Relaxed structures from a DFT study of CHC adsorbed on Al/Sc-terminated Al3Sc(111) precovered with 13.8 Al per nm²

They can include metastable forms and reference structures, such as a clean host or a free molecule. Learned potentials proposed many of the starting structures, and made any amorphous part.

A slab (Al64C2HSc16), relaxed in rev-vdW-DF2 with the first 32 atoms held:
83
Lattice="11.5808 0 0 -5.7904 10.0292 0 0 0 25" pbc="T T F"
Sc 0 0 6
Al 2.895 0 6
Sc 5.79 0 6
Al 8.686 0 6
Al -1.448 2.507 6
Al 1.448 2.507 6
Al 4.343 2.507 6
Al 7.238 2.507 6
Sc -2.895 5.015 6
Al 0 5.015 6
Sc 2.895 5.015 6
Al 5.79 5.015 6
Al -4.343 7.522 6
Al -1.448 7.522 6
Al 1.448 7.522 6
Al 4.343 7.522 6
Al 1.448 0.836 8.364
Al 4.343 0.836 8.364
Al 7.238 0.836 8.364
Al 10.133 0.836 8.364
Sc 0 3.343 8.364
Al 2.895 3.343 8.364
Sc 5.79 3.343 8.364
Al 8.686 3.343 8.364
Al -1.448 5.85 8.364
Al 1.448 5.85 8.364
Al 4.343 5.85 8.364
Al 7.238 5.85 8.364
Sc -2.895 8.358 8.364
Al 0 8.358 8.364
Sc 2.895 8.358 8.364
Al 5.79 8.358 8.364
Al -0.005 1.675 10.746
Al -1.445 4.174 10.727
Al 1.433 4.176 10.728
Al 4.348 4.179 10.719
Al 7.217 4.175 10.726
Al -2.89 6.719 10.724
Sc -0.003 6.678 10.736
Al 2.883 6.717 10.726
Sc 5.785 6.693 10.729
Al -4.333 9.196 10.734
Al 4.325 9.194 10.736
Sc 2.893 1.689 10.766
Al 5.785 1.684 10.798
Sc 8.678 1.684 10.762
Al -1.446 9.202 10.78
Al 1.426 9.204 10.769
Sc -2.894 5.032 13.001
Sc 2.873 5.032 13
Al 5.783 5.011 13.127
Al 7.239 7.507 13.14
Al -2.942 9.993 13.123
Al 2.921 9.986 13.122
Sc 5.78 10.006 13.063
Al -1.442 2.511 13.215
Al 1.42 2.52 13.212
Al 7.233 2.549 13.241
Al 4.33 2.568 13.231
Al -0.006 5.011 13.184
Al -1.45 7.519 13.178
Al 1.435 7.515 13.185
Al 4.338 7.498 13.157
Sc 5.773 0.026 13.304
Al 3.985 0.928 15.498
Al 7.584 0.897 15.491
Al 2.773 3.398 15.535
Al 8.748 3.379 15.529
Al 4.406 5.659 15.492
Al 7.169 5.668 15.47
Al -1.455 5.813 15.508
Al 1.436 5.833 15.529
Al 5.793 8.182 15.534
C 5.777 0.015 15.637
Al 10.217 0.817 15.592
Al 1.353 0.856 15.573
Al -0.044 8.085 15.58
Al -3.005 8.203 15.552
Al 3.049 8.177 15.601
Al 5.848 3.111 15.753
Al -0.003 3.358 15.796
C 5.785 1.194 16.579
H 5.795 1.036 17.67

A slab (Al64C2HSc16), relaxed in rev-vdW-DF2 with the first 32 atoms held:
83
Lattice="11.5808 0 0 -5.7904 10.0292 0 0 0 25" pbc="T T F"
Sc 0 0 6
Al 2.895 0 6
Sc 5.79 0 6
Al 8.686 0 6
Al -1.448 2.507 6
Al 1.448 2.507 6
Al 4.343 2.507 6
Al 7.238 2.507 6
Sc -2.895 5.015 6
Al 0 5.015 6
Sc 2.895 5.015 6
Al 5.79 5.015 6
Al -4.343 7.522 6
Al -1.448 7.522 6
Al 1.448 7.522 6
Al 4.343 7.522 6
Al 1.448 0.836 8.364
Al 4.343 0.836 8.364
Al 7.238 0.836 8.364
Al 10.133 0.836 8.364
Sc 0 3.343 8.364
Al 2.895 3.343 8.364
Sc 5.79 3.343 8.364
Al 8.686 3.343 8.364
Al -1.448 5.85 8.364
Al 1.448 5.85 8.364
Al 4.343 5.85 8.364
Al 7.238 5.85 8.364
Sc -2.895 8.358 8.364
Al 0 8.358 8.364
Sc 2.895 8.358 8.364
Al 5.79 8.358 8.364
Al -0.018 1.688 10.75
Sc 2.881 1.672 10.74
Al 5.79 1.685 10.735
Al -1.445 4.174 10.733
Al 1.432 4.181 10.74
Al 4.344 4.171 10.729
Al 7.237 4.167 10.736
Al -2.893 6.704 10.737
Al 2.896 6.706 10.73
Sc 5.782 6.677 10.727
Al -4.343 9.19 10.723
Al -1.468 9.194 10.721
Al 1.449 9.193 10.745
Al 4.332 9.185 10.738
Sc 8.683 1.651 10.799
Sc 0.004 6.702 10.771
Sc 0 0.006 13.04
Sc 5.73 0.029 13.03
Sc -2.876 5.036 13.046
Sc 2.906 5.042 13.022
Al -4.33 7.524 13.127
Al 4.358 7.544 13.142
Al 1.434 2.531 13.194
Al 4.324 2.54 13.154
Al 7.219 2.528 13.174
Al 10.13 2.502 13.224
Al 0.012 5.012 13.204
Al 5.806 5.004 13.165
Al -1.46 7.548 13.169
Al 1.424 7.559 13.214
Al -2.925 10.027 13.152
Al 2.872 9.97 13.57
Al 1.473 0.867 15.517
Al 4.242 0.911 15.477
Al 6.988 1.123 15.533
Al 2.88 3.364 15.507
Al 8.689 3.425 15.537
Al 1.412 5.757 15.519
Al 7.319 5.912 15.524
Al -1.331 6 15.513
Al 5.918 8.29 15.468
Al 10.303 1.018 15.635
Al 4.468 5.8 15.563
Al 0.133 8.509 15.59
Al 0.068 3.364 15.705
Al 2.99 7.921 15.684
Al -2.735 8.401 15.654
C 2.917 9.912 15.713
Al 5.797 3.496 15.784
C 1.723 9.46 16.561
H 1.831 9.504 17.656
